Relaxed structures: amorphous SiO2/HfO2 with an oxide layer of 50% La and 50% Tc

Each slab has the added oxide between SiO2 below and HfO2 above. Learned potentials melted, quenched and relaxed it. DFT then relaxed only its middle, for up to 12 steps.

A slab (Hf24La4O116Si24Tc4), relaxed in r2SCAN:
172
Lattice="10.5 0 0 0 10.5 0 0 0 31" pbc="T T F"
O 2.104 0.169 5.415
O 1.002 2.716 5.353
O 2.278 7.878 5.375
O 9.487 4.816 5.47
O 1.642 5.239 5.481
O 3.65 2.209 5.618
O 10.461 9.365 5.677
Si 0.465 4.179 5.895
Si 2.14 1.703 5.968
Si 1.547 9.244 5.956
O 7.857 9.764 6.023
O 6.905 5.936 6.118
O 4.192 6.049 6.06
Si 2.596 6.413 6.08
O 9.032 7.354 6.061
O 5.622 3.816 6.217
Si 8.516 5.862 6.331
O 6.033 1.217 6.39
Si 9.152 8.893 6.489
Si 4.952 2.414 6.565
Si 5.515 5.344 6.733
Si 6.982 0.121 7.092
O 0.287 3.91 7.485
O 2.01 1.713 7.604
O 2.138 6.531 7.635
O 1.738 9.137 7.56
O 8.753 5.523 7.895
O 6.092 9.52 7.922
O 8.085 0.843 8.075
O 4.447 2.524 8.116
O 9.304 9.105 8.124
O 5.449 5.414 8.368
O 3.814 0.083 8.483
Si 2.284 7.912 8.457
Si 3.244 1.565 8.646
Si 9.769 4.477 8.585
O 3.886 8.082 8.706
Si 4.805 9.402 8.893
Si 9.184 10.498 8.971
O 0.041 0.9 9.104
O 8.768 3.597 9.613
O 0.123 5.389 9.61
Si 5.74 5.666 9.913
O 1.702 7.776 9.954
O 2.607 1.468 10.124
Si 0.987 1.492 10.301
O 0.853 3.085 10.414
O 7.137 6.211 10.415
O 5.307 9.636 10.433
O 8.799 10.138 10.521
O 5.364 4.18 10.577
O 4.554 6.578 10.581
Si 0.612 4.575 10.913
Si 8.574 3.494 11.253
O 1.816 5.429 11.48
Si 1.614 7.1 11.452
O 0.478 0.725 11.625
O 8.659 1.959 11.637
Si 9.364 0.512 11.808
O 9.794 4.413 11.888
O 0.201 7.483 12.023
Si 5.349 9.666 12.043
Si 5.706 4.205 12.136
Si 4.416 6.887 12.147
O 7.333 4.076 12.191
La 8.6 6.74 12.262
O 2.909 7.411 12.401
O 4.021 0.099 12.541
O 5.265 8.173 12.622
O 6.575 10.406 12.741
O 4.991 2.906 12.844
O 5.102 5.542 12.893
O 2.28 2.288 13.06
O 9.076 10.435 13.254
Tc 3.79 1.676 13.407
O 7.772 8.207 13.581
Si 7.688 9.767 13.837
O 9.538 5.948 14.467
O 6.45 1.993 14.87
O 3.885 1.523 15.057
O 1.638 0.147 15.403
O 7.358 10.068 15.357
O 7.559 6.618 15.943
Tc 9.279 5.75 16.168
Tc 6.766 1.497 16.48
O 8.453 4.299 16.528
O 0.46 5.208 16.546
La 5.78 5.243 16.585
O 8.412 1.443 16.784
O 1.177 2.506 16.765
O 3.669 4.374 16.783
Tc 1.432 0.787 16.95
La 7.209 8.533 17.25
O 5.819 0.203 17.271
O 6.192 2.903 17.36
O 9.452 7.031 17.49
O 5.236 7.162 17.511
O 0.052 10.491 17.627
Hf 1.987 4.387 17.751
O 2.862 0.493 17.858
O 2.424 2.936 19.025
O 3.167 5.537 19.14
O 0.644 5.15 19.311
O 5.965 5.387 19.301
O 8.564 8.786 19.288
La 4.626 3.478 19.405
O 3.402 8.697 19.384
O 5.966 8.766 19.396
O 5.731 1.504 19.549
O 8.506 1.746 19.454
O 8.645 5.159 19.461
O 0.566 8.696 19.546
O 0.426 1.717 19.588
Hf 4.596 7.023 19.568
Hf 4.657 10.326 19.613
Hf 9.803 6.973 19.668
Hf 9.828 10.484 19.825
Hf 9.671 3.431 19.89
O 3.077 0.282 20.787
Hf 1.91 1.956 20.946
Hf 1.998 8.755 20.92
Hf 7.152 1.709 20.986
Hf 7.194 5.246 20.951
Hf 2.004 5.305 20.968
Hf 7.239 8.725 20.999
O 8.38 7.012 21.129
O 3.124 6.999 21.191
O 8.343 10.459 21.243
O 8.34 3.458 21.33
O 3.101 3.591 21.312
O 5.825 6.999 21.346
O 5.903 3.516 21.391
O 0.518 3.566 21.424
O 0.567 6.907 21.356
O 5.749 10.34 21.408
O 0.597 10.456 21.434
O 1.706 1.746 23.083
O 6.953 1.742 23.071
O 1.71 5.243 23.09
O 6.957 5.249 23.074
O 1.707 8.739 23.083
O 6.955 8.74 23.078
O 4.427 1.734 23.271
O 9.682 1.744 23.273
O 4.432 5.237 23.28
O 9.683 5.241 23.277
O 4.43 8.735 23.278
O 9.681 8.742 23.271
Hf 0.3 3.492 23.572
Hf 5.543 3.486 23.555
Hf 0.301 6.992 23.568
Hf 5.549 6.987 23.566
Hf 0.298 10.491 23.563
Hf 5.544 10.487 23.561
Hf 2.962 1.734 24.668
Hf 8.21 1.741 24.657
Hf 2.966 5.234 24.673
Hf 8.21 5.241 24.66
Hf 2.962 8.733 24.669
Hf 8.213 8.741 24.66
O 1.671 3.486 25.047
O 6.918 3.493 25.023
O 1.67 6.993 25.045
O 6.92 6.992 25.039
O 1.671 10.491 25.034
O 6.918 10.497 25.029
O 4.114 3.481 25.09
O 9.358 3.49 25.093
O 4.114 6.983 25.096
O 9.36 6.993 25.087
O 4.114 10.483 25.093
O 9.36 10.491 25.086

A slab (Hf24La4O116Si24Tc4), relaxed in r2SCAN:
172
Lattice="10.5 0 0 0 10.5 0 0 0 31" pbc="T T F"
O 3.56 4.599 5.215
O 1.228 3.155 5.418
O 5.62 2.829 5.542
O 6.222 5.467 5.47
O 1.014 5.761 5.568
O 0.452 0.403 5.813
O 6.392 0.08 5.926
Si 5.069 4.354 5.862
Si 2.032 4.522 5.867
O 8.871 6.285 5.883
O 6.923 8.059 5.991
O 0.21 8.219 6.073
Si 7.275 6.494 6.225
Si 0.953 1.858 6.379
Si 10.4 6.647 6.37
Si 6.131 1.59 6.494
Si 10.399 9.663 6.746
Si 7.186 9.444 6.805
O 8.786 9.761 6.916
O 2.431 1.623 6.989
O 7.603 1.926 7.053
O 10.278 2.245 7.434
O 4.848 4.446 7.469
O 2.263 4.556 7.479
O 5.017 1.381 7.647
O 8.531 4.134 7.809
O 7.056 6.276 7.816
Si 8.781 2.547 7.941
O 0.083 6.417 7.98
Si 3.51 1.493 8.181
O 0.661 9.747 8.191
O 6.623 9.384 8.341
Si 3.548 4.322 8.438
Si 7.683 5.137 8.747
O 3.064 0.186 8.99
O 3.448 2.837 9.085
O 8.555 2.047 9.457
Si 10.327 6.013 9.515
Si 1.663 10.005 9.466
O 6.552 4.416 9.626
O 3.595 5.418 9.599
O 8.747 5.793 9.751
Si 6.41 9.304 9.937
O 0.575 4.641 10.003
O 2.257 8.688 10.209
O 4.875 8.91 10.17
O 0.871 0.488 10.487
O 6.864 0.253 10.566
O 0.163 7.184 10.593
O 7.24 8.064 10.615
Si 7.857 1.52 10.829
Si 3.615 8.52 11.107
Si 6.474 4.268 11.241
Si 3.69 5.365 11.215
O 7.085 2.789 11.547
Si 0.892 4.276 11.575
O 3.76 6.934 11.647
O 4.935 4.444 11.688
O 9.087 1.028 11.754
Si 0.208 1.126 11.827
O 0.58 2.727 11.916
O 2.445 4.591 11.865
O 7.192 5.569 11.899
Si 7.32 7.194 11.983
Si 10.4 7.012 12.191
O 3.637 9.382 12.436
O 0.1 5.407 12.467
O 8.854 7.412 12.574
O 0.804 8.05 13.027
O 0.675 0.253 13.106
O 6.394 7.795 13.159
Si 0.824 9.393 14.013
O 8.911 3.695 14.108
O 7.68 0.385 14.277
La 4.237 8.424 14.339
La 7.991 8.137 14.943
O 2.132 9.339 14.936
O 9.836 6.191 14.989
O 10.059 9.279 15.054
Tc 8.78 4.875 15.294
O 7.222 5.578 15.261
O 3.095 6.327 15.306
O 4.567 0.116 15.596
Tc 7.794 1.061 15.836
O 6.655 2.292 15.896
O 2.238 1.606 16.075
O 9.429 1.633 16.104
O 5.909 8.178 16.236
Tc 3.37 0.569 16.744
O 7.616 10.076 16.773
O 9.178 4.192 16.853
Tc 2.662 5.944 16.912
O 2.24 4.328 16.986
O 8.546 7.715 17.3
O 1.295 6.922 17.382
La 0.085 9.32 17.414
O 2.629 9.718 17.516
O 4.043 6.31 17.911
O 4.223 1.395 18.038
Hf 6.839 8.355 17.965
Hf 9.593 2.563 18.179
O 7.857 1.757 18.254
O 0.448 1.044 18.381
O 9.96 4.139 19.394
O 7.076 9.772 19.355
O 5.824 7.554 19.62
O 9.96 8.626 19.579
La 0.376 6.367 19.812
O 2.438 2.71 19.943
O 5.946 2.757 19.945
O 2.47 5.365 19.875
O 2.444 7.934 19.856
Hf 4.012 6.704 20.099
Hf 7.382 1.192 20.185
Hf 4.212 1.647 20.191
O 9.424 1.866 20.264
O 2.779 0.182 20.42
Hf 1.001 1.282 20.352
O 5.472 0.312 20.952
O 7.845 4.937 21.177
Hf 6.265 8.943 21.257
Hf 9.441 3.713 21.392
O 4.49 5.207 21.382
Hf 6.162 4.013 21.529
Hf 2.409 4.076 21.455
Hf 2.288 9.033 21.483
Hf 9.46 9.034 21.489
O 0.595 10.287 21.606
O 7.947 10.313 21.602
O 0.569 4.99 21.661
O 4.257 8.046 21.77
O 0.831 2.544 21.939
O 7.64 2.503 21.948
O 4.153 2.656 21.938
O 0.7 7.76 21.934
O 7.821 7.78 21.884
O 2.498 3.714 23.583
O 6.001 3.717 23.58
O 9.492 3.72 23.584
O 2.514 8.963 23.576
O 6.008 8.966 23.576
O 9.5 8.968 23.583
O 2.503 1.188 23.772
O 6.007 1.191 23.771
O 9.505 1.19 23.774
O 2.506 6.436 23.776
O 6.007 6.438 23.778
O 9.506 6.441 23.786
Hf 0.754 2.304 24.065
Hf 4.255 2.305 24.061
Hf 7.755 2.309 24.063
Hf 0.759 7.551 24.066
Hf 4.258 7.554 24.062
Hf 7.755 7.557 24.068
Hf 2.504 4.967 25.168
Hf 6.003 4.968 25.168
Hf 9.502 4.968 25.173
Hf 2.509 10.216 25.161
Hf 6.008 10.219 25.16
Hf 9.506 10.22 25.166
O 0.748 3.672 25.539
O 4.253 3.674 25.535
O 7.747 3.675 25.541
O 0.763 8.922 25.533
O 4.262 8.925 25.534
O 7.752 8.927 25.54
O 0.756 0.863 25.591
O 4.256 0.867 25.586
O 7.758 0.869 25.588
O 0.758 6.114 25.598
O 4.252 6.117 25.594
O 7.753 6.119 25.598

A slab (Hf24La4O116Si24Tc4), relaxed in r2SCAN:
172
Lattice="10.5 0 0 0 10.5 0 0 0 31" pbc="T T F"
O 8.038 7.598 5.267
O 9.515 9.741 5.29
O 1.297 8.131 5.353
O 1.598 0.231 5.517
O 1.614 5.299 5.47
O 8.597 4.931 5.653
O 6.602 9.758 5.746
O 2.584 2.646 5.767
Si 8.099 9.102 5.897
Si 0.568 9.525 5.851
O 4.185 0.449 6.228
Si 8.619 6.443 6.231
Si 1.216 6.733 6.194
O 0.085 3.268 6.265
Si 1.607 3.85 6.275
Si 2.69 1.112 6.35
O 10.165 6.702 6.633
Si 9.147 3.828 6.729
O 7.977 2.748 6.895
Si 5.559 10.349 6.886
O 2.138 6.81 7.529
O 8.351 9.051 7.509
O 0.426 9.484 7.477
O 6.371 1.012 7.633
O 7.773 6.522 7.604
O 2.039 4.202 7.793
O 2.243 1.185 7.919
O 9.152 0.88 8.095
Si 7.746 1.691 8.09
O 5.19 9.317 8.118
O 9.245 4.48 8.237
Si 9.56 9.828 8.265
Si 2.451 5.575 8.541
Si 8.066 5.465 8.785
O 4.051 5.562 8.787
O 6.657 4.666 8.864
Si 2.522 1.222 9.508
O 4.017 0.658 9.641
O 7.621 2.05 9.668
Si 5.316 5.1 9.707
Si 4.975 9.874 9.678
O 1.451 5.606 9.78
O 9.599 9.273 9.774
O 8.676 6.188 10.047
O 2.453 2.741 10.066
O 1.577 0.357 10.505
O 4.766 3.818 10.501
O 4.323 8.651 10.527
O 6.243 10.492 10.51
O 5.77 6.201 10.849
Si 7.307 1.144 10.986
Si 3.397 3.359 11.225
Si 1.539 5.829 11.355
Si 9.336 9.304 11.377
O 2.192 7.279 11.501
O 8.453 0.172 11.639
Si 9.014 6.251 11.608
Si 3.455 8.218 11.834
O 2.493 4.611 11.945
O 8.767 7.846 11.904
O 0.052 5.84 11.985
O 7.03 2.382 12.06
Si 1.499 10.447 12.109
O 8.167 4.959 12.197
O 0.214 9.457 12.187
O 3.727 2.377 12.409
Si 5.679 6.289 12.498
O 2.843 9.56 12.493
Si 7.1 3.848 12.752
O 4.348 7.228 12.794
O 5.688 4.653 12.926
O 1.293 1.14 13.148
O 6.708 6.904 13.541
La 2.432 2.743 14.152
O 7.75 3.519 14.269
O 5.483 2.131 14.471
O 0.101 3.853 14.735
O 6.012 9.859 14.803
O 3.42 0.435 15.222
Tc 5.146 0.739 15.363
Tc 9.045 3.958 15.441
La 5.85 7.433 15.62
O 8.49 8.459 15.556
O 0.53 7.55 15.665
O 8.78 5.53 16.016
O 3.74 7.886 16.277
O 10.389 10.26 16.301
Tc 9.944 8.592 16.42
O 2.953 2.775 16.479
O 8.933 2.873 16.701
O 5.552 1.032 16.976
La 2.117 0.523 17.349
O 4.018 5.461 17.623
O 6.567 6.139 17.559
Hf 2.728 7.216 17.779
O 6.143 8.82 17.791
O 1.433 8.819 17.865
O 1.546 5.525 18.013
O 9.327 8.025 18.033
Hf 2.762 3.894 18.086
O 1.124 2.33 18.331
O 9.677 5.001 18.542
Hf 8.225 6.231 18.647
O 4.154 10.216 18.719
Hf 5.3 5.574 19.224
O 4.282 7.517 19.18
Tc 5.389 9.172 19.282
O 4.293 3.789 19.498
O 7.161 4.682 19.715
Hf 0.522 5.451 19.936
O 6.743 7.403 19.937
O 1.864 0.449 19.981
O 1.791 7.164 19.961
O 6.59 10.268 19.95
O 1.873 3.89 20.088
La 0.345 9.073 20.069
Hf 0.579 2.145 20.26
O 9.504 0.913 20.38
O 9.422 6.713 20.457
O 9.882 3.803 20.924
O 4.28 9.147 21.09
O 4.344 5.697 21.204
Hf 7.981 3.922 21.427
Hf 7.978 0.242 21.544
Hf 3.349 3.832 21.483
Hf 3.08 7.318 21.517
Hf 3.142 0.36 21.572
O 4.202 2.018 21.557
Hf 7.909 7.509 21.605
O 9.195 9.112 21.593
O 7.237 2.14 21.942
O 1.669 2.08 22.011
O 1.807 5.648 22.021
O 1.851 9.066 22.021
O 7.211 5.631 22.123
O 6.805 9.138 22.135
O 2.962 0.368 23.67
O 8.213 0.368 23.674
O 2.96 3.868 23.672
O 8.212 3.868 23.676
O 2.963 7.368 23.669
O 8.214 7.367 23.675
O 0.434 0.368 23.863
O 5.685 0.368 23.867
O 0.432 3.869 23.867
O 5.683 3.866 23.866
O 0.434 7.368 23.866
O 5.687 7.367 23.866
Hf 1.548 2.119 24.154
Hf 6.8 2.118 24.159
Hf 1.548 5.619 24.153
Hf 6.799 5.616 24.157
Hf 1.55 9.118 24.151
Hf 6.801 9.117 24.156
Hf 4.213 0.366 25.256
Hf 9.465 0.366 25.257
Hf 4.212 3.865 25.257
Hf 9.463 3.867 25.26
Hf 4.213 7.366 25.253
Hf 9.463 7.368 25.259
O 2.917 2.119 25.628
O 8.169 2.12 25.634
O 2.916 5.622 25.627
O 8.167 5.619 25.633
O 2.918 9.121 25.626
O 8.168 9.12 25.632
O 0.111 2.116 25.68
O 5.359 2.117 25.683
O 0.11 5.618 25.681
O 5.357 5.615 25.679
O 0.111 9.118 25.679
O 5.359 9.116 25.679

A slab (Hf24La4O116Si24Tc4), relaxed in r2SCAN:
172
Lattice="10.5 0 0 0 10.5 0 0 0 31" pbc="T T F"
O 3.55 8.438 5.224
O 6.117 7.909 5.285
O 0.806 8.001 5.418
O 8.722 7.001 5.456
O 2.307 5.9 5.665
Si 2.321 7.546 5.846
O 5.354 0.035 5.883
O 6.654 5.325 5.926
Si 4.986 8.916 5.91
Si 7.18 6.887 6.016
O 6.625 2.439 6.288
Si 10.06 7.42 6.322
Si 6.469 0.862 6.808
O 7.717 10.283 6.752
O 0.992 3.598 6.859
Si 6.401 3.985 6.869
Si 1.484 5.181 6.913
O 0.138 6.085 7.083
O 4.889 4.062 7.438
O 9.618 8.591 7.374
O 7.299 7.582 7.502
O 2.421 7.739 7.461
O 4.834 8.659 7.517
Si 8.091 9.01 7.739
O 7.447 4.266 8.068
O 2.571 5.163 8.139
Si 1.266 2.675 8.194
O 0.709 1.144 8.306
Si 3.432 8.661 8.311
O 2.777 10.134 8.304
O 6.251 1.048 8.433
O 2.889 2.609 8.385
Si 3.678 4.028 8.505
Si 1.614 0.233 9.302
O 7.636 9.429 9.25
Si 7.188 0.501 9.642
Si 7.492 4.719 9.637
O 0.891 3.279 9.689
O 3.444 7.986 9.81
O 8.625 1.134 10.03
O 4.266 4.203 9.965
O 0.411 9.969 10.1
O 9.057 4.658 10.17
O 6.979 6.139 10.177
O 2.339 1.142 10.441
O 6.809 3.442 10.452
O 6.059 0.414 10.792
Si 9.795 0.363 10.984
Si 1.47 2.431 10.986
Si 3.07 7.412 11.304
Si 3.847 4.34 11.513
O 0.155 1.652 11.646
O 1.453 7.284 11.568
La 7.506 7.982 11.629
Si 9.246 4.939 11.735
O 3.539 5.912 11.693
O 2.572 3.347 11.805
O 8.98 9.823 11.873
Si 6.672 3.479 12.06
O 9.404 6.589 12.143
O 0.301 4.734 12.198
O 3.818 8.451 12.299
Si 5.827 0.724 12.356
O 5.169 4.006 12.415
O 7.993 4.318 12.594
Si 0.549 6.36 12.562
O 6.769 1.991 12.738
O 4.311 0.966 12.896
O 6.188 9.775 12.993
O 5.974 7.37 13.378
Si 5.015 8.621 13.414
O 0.913 6.523 14.086
Si 4.005 0.567 14.469
O 4.259 9.446 14.621
O 10.048 0.522 14.673
O 2.356 0.815 14.708
O 4.843 1.494 15.425
Tc 0.91 0.081 15.52
O 2.673 4.372 15.525
O 1.08 8.893 15.48
O 7.237 5.532 15.718
La 1.14 6.525 16.299
O 9.233 7.268 16.277
O 3.85 7.397 16.647
La 6.614 2.265 16.66
O 8.942 2.267 16.898
Tc 8.153 6.103 16.996
O 0.682 0.521 17.144
Tc 3.111 3.778 17.065
O 9.853 5.146 17.222
O 2.616 2.178 17.276
O 4.79 3.961 17.335
O 3.484 10.034 17.251
Tc 3.67 8.506 17.942
O 7.232 7.17 17.985
O 2.119 4.797 18.09
O 6.591 0.801 18.213
O 7.605 4.485 18.158
O 1.948 7.875 18.236
Hf 9.394 3.448 18.253
O 5.184 8.473 18.781
O 0.404 3.005 19.556
La 1.649 0.863 19.652
O 8.358 2.673 19.931
O 0.296 9.401 19.923
O 3.06 9.362 19.899
O 5.808 2.76 20.04
O 3.032 2.862 20.002
O 0.461 6.125 20.027
O 5.738 6.05 20.03
Hf 6.992 1.013 20.087
O 8.266 6.124 20.125
O 7.903 9.591 20.088
O 2.984 6.174 20.155
Hf 6.972 7.733 20.209
Hf 6.881 4.438 20.387
Hf 1.747 4.486 20.38
Hf 1.546 7.831 20.396
O 5.394 0.628 21.241
O 0.14 0.934 21.472
Hf 4.313 2.621 21.498
O 5.426 8.051 21.518
Hf 9.479 9.632 21.484
Hf 9.606 2.617 21.609
Hf 9.598 6.124 21.611
Hf 4.356 6.157 21.576
Hf 4.123 9.635 21.63
O 0.24 4.324 21.805
O 5.427 4.392 21.865
O 0.142 7.883 21.898
O 2.97 0.881 21.973
O 8.159 0.958 21.977
O 8.162 4.343 22.009
O 2.93 4.395 22.045
O 8.119 7.844 21.983
O 2.867 7.905 22.057
O 4.051 2.641 23.684
O 9.3 2.638 23.683
O 4.052 6.13 23.683
O 9.301 6.135 23.682
O 4.055 9.631 23.678
O 9.307 9.633 23.682
O 1.521 2.634 23.874
O 6.772 2.635 23.877
O 1.523 6.132 23.874
O 6.773 6.133 23.879
O 1.527 9.634 23.881
O 6.778 9.632 23.871
Hf 2.638 0.885 24.163
Hf 7.89 0.885 24.159
Hf 2.642 4.384 24.165
Hf 7.891 4.384 24.165
Hf 2.642 7.882 24.161
Hf 7.893 7.883 24.165
Hf 0.053 2.634 25.268
Hf 5.304 2.633 25.27
Hf 0.055 6.133 25.268
Hf 5.304 6.131 25.271
Hf 0.054 9.632 25.27
Hf 5.306 9.631 25.263
O 4.007 0.886 25.634
O 9.255 0.887 25.636
O 4.008 4.391 25.644
O 9.259 4.391 25.641
O 4.011 7.884 25.633
O 9.261 7.885 25.64
O 1.198 0.885 25.692
O 6.448 0.88 25.684
O 1.202 4.381 25.691
O 6.452 4.38 25.695
O 1.203 7.881 25.691
O 6.453 7.885 25.691

A slab (Hf24La4O116Si24Tc4), relaxed in r2SCAN:
172
Lattice="10.5 0 0 0 10.5 0 0 0 31" pbc="T T F"
O 10.174 3.996 5.226
O 0.719 6.55 5.294
O 10.313 9.225 5.387
O 7.575 3.194 5.528
O 9.475 1.37 5.618
O 2.319 4.42 5.605
O 6.128 1.006 5.704
Si 9.132 2.937 5.935
O 4.923 3.544 5.879
Si 0.816 5 5.859
Si 0.765 8.012 5.998
O 4.152 6.164 6.147
O 2.261 8.677 6.058
Si 6.217 2.586 6.205
Si 10.264 0.127 6.271
O 5.412 8.695 6.281
Si 3.755 4.588 6.378
O 3.888 0.28 6.458
O 1.303 0.606 6.487
Si 5.433 10.312 6.599
Si 2.505 10.096 6.86
Si 4.936 7.294 7.024
O 9.269 3.171 7.539
O 0.504 5.069 7.457
O 6.242 6.45 7.471
O 0.287 7.834 7.542
O 9.679 10.195 7.734
O 6.409 2.52 7.831
O 3.454 4.271 7.941
O 8.171 8.088 7.892
O 6.099 10.469 8.081
Si 9.75 4.507 8.324
O 4.032 7.667 8.328
Si 9.619 8.668 8.292
O 8.523 5.543 8.45
Si 7.463 6.754 8.464
O 2.544 9.824 8.452
Si 6.594 1.3 8.892
Si 3.344 8.739 9.33
O 8.148 1.269 9.402
Si 2.852 4.623 9.416
O 1.822 5.909 9.491
O 10.136 7.961 9.734
O 10.115 4.324 9.856
O 6.791 7.271 9.873
O 2.004 3.337 9.974
Si 1.005 7.148 10.18
O 4.634 9.18 10.162
O 5.739 1.276 10.276
O 4.151 4.979 10.388
O 2.217 8.215 10.361
Si 0.566 3.41 10.788
Si 5.855 8.276 10.767
Si 8.917 1.063 10.857
O 10.195 2.096 11.039
O 9.583 10.146 11.056
O 6.697 9.439 11.491
Si 6.241 0.572 11.706
O 0.518 6.705 11.679
O 5.066 7.207 11.731
Si 4.288 5.786 11.785
O 7.71 1.286 11.963
O 0.882 4.157 12.176
O 2.839 5.919 12.406
Si 1.269 5.632 12.725
O 5.131 0.606 12.829
La 10.389 8.948 12.834
O 5.175 5.08 13.035
O 1.883 9.11 13.759
O 0.929 5.969 14.199
O 10.238 3.031 14.432
La 3.73 10.126 14.454
Tc 5.396 6.1 14.556
O 6.853 6.972 14.558
O 9.41 0.415 14.674
O 4.14 7.239 14.741
O 9.751 8.169 14.872
Tc 10.182 1.749 15.492
O 6.875 2.32 15.613
O 6.02 10.082 15.605
O 5.399 5.071 15.861
La 1.406 7.492 15.877
O 1.322 1.344 15.958
O 4.341 1.462 15.954
La 8.215 8.94 16.119
Tc 5.994 1.186 16.465
O 2.66 9.449 16.535
O 9.307 2.237 16.888
O 2.449 5.836 17.097
O 8.293 6.189 17.124
O 7.584 0.323 17.409
O 10.18 9.984 17.41
O 6.325 7.748 17.75
Hf 1.798 0.127 17.852
O 5.691 1.749 18.139
Tc 7.158 6.392 18.367
O 0.6 7.003 18.441
O 6.358 4.853 18.5
Si 1.708 5.739 18.497
Hf 9.108 0.695 18.646
O 0.529 1.545 18.736
O 0.884 4.356 18.772
O 3.283 0.577 19.183
O 1.462 9.43 19.439
O 8.277 6.84 19.691
O 2.709 5.979 19.809
O 8.962 2.536 19.896
O 3.945 3.048 19.942
Hf 5.138 1.069 20
O 5.434 6.646 20.03
O 9.263 9.606 19.959
Hf 0.424 3.009 20.078
Hf 0.109 8.057 20.095
O 7.005 0.346 20.294
Hf 5.248 4.569 20.437
O 4.551 9.334 20.38
O 6.062 2.663 21
O 0.109 6.197 21.006
Si 5.173 7.938 21.003
Hf 2.627 9.996 21.009
O 1.556 1.41 21.166
O 7.09 4.827 21.272
O 1.532 4.095 21.513
O 1.593 8.208 21.519
Hf 7.943 2.761 21.627
Hf 8.03 9.709 21.6
Hf 2.992 2.737 21.685
Hf 8.622 6.078 21.668
Hf 2.129 6.153 21.682
O 6.618 8.249 21.662
O 4.059 0.933 21.935
O 9.349 4.229 22.132
O 4.074 4.587 22.095
O 4.028 7.541 22.091
O 9.259 8.036 22.062
O 8.924 0.988 22.168
O 2.813 2.683 23.755
O 8.064 2.685 23.76
O 2.804 6.169 23.758
O 8.054 6.169 23.76
O 2.812 9.672 23.757
O 8.063 9.672 23.758
O 0.088 9.669 23.947
O 0.087 2.674 23.95
O 5.338 2.678 23.953
O 0.081 6.171 23.954
O 5.33 6.177 23.959
O 5.334 9.674 23.954
Hf 4.223 0.927 24.242
Hf 9.474 0.921 24.24
Hf 4.217 4.425 24.245
Hf 9.464 4.421 24.246
Hf 4.217 7.924 24.245
Hf 9.469 7.92 24.243
Hf 1.555 2.674 25.338
Hf 6.806 2.677 25.343
Hf 1.55 6.169 25.342
Hf 6.801 6.174 25.346
Hf 1.554 9.669 25.338
Hf 6.804 9.674 25.34
O 2.845 0.926 25.706
O 8.097 0.926 25.707
O 2.841 4.423 25.716
O 8.091 4.425 25.721
O 2.842 7.922 25.713
O 8.094 7.922 25.711
O 0.406 0.919 25.765
O 5.657 0.925 25.768
O 0.4 4.421 25.772
O 5.65 4.425 25.774
O 0.402 7.922 25.77
O 5.652 7.929 25.775
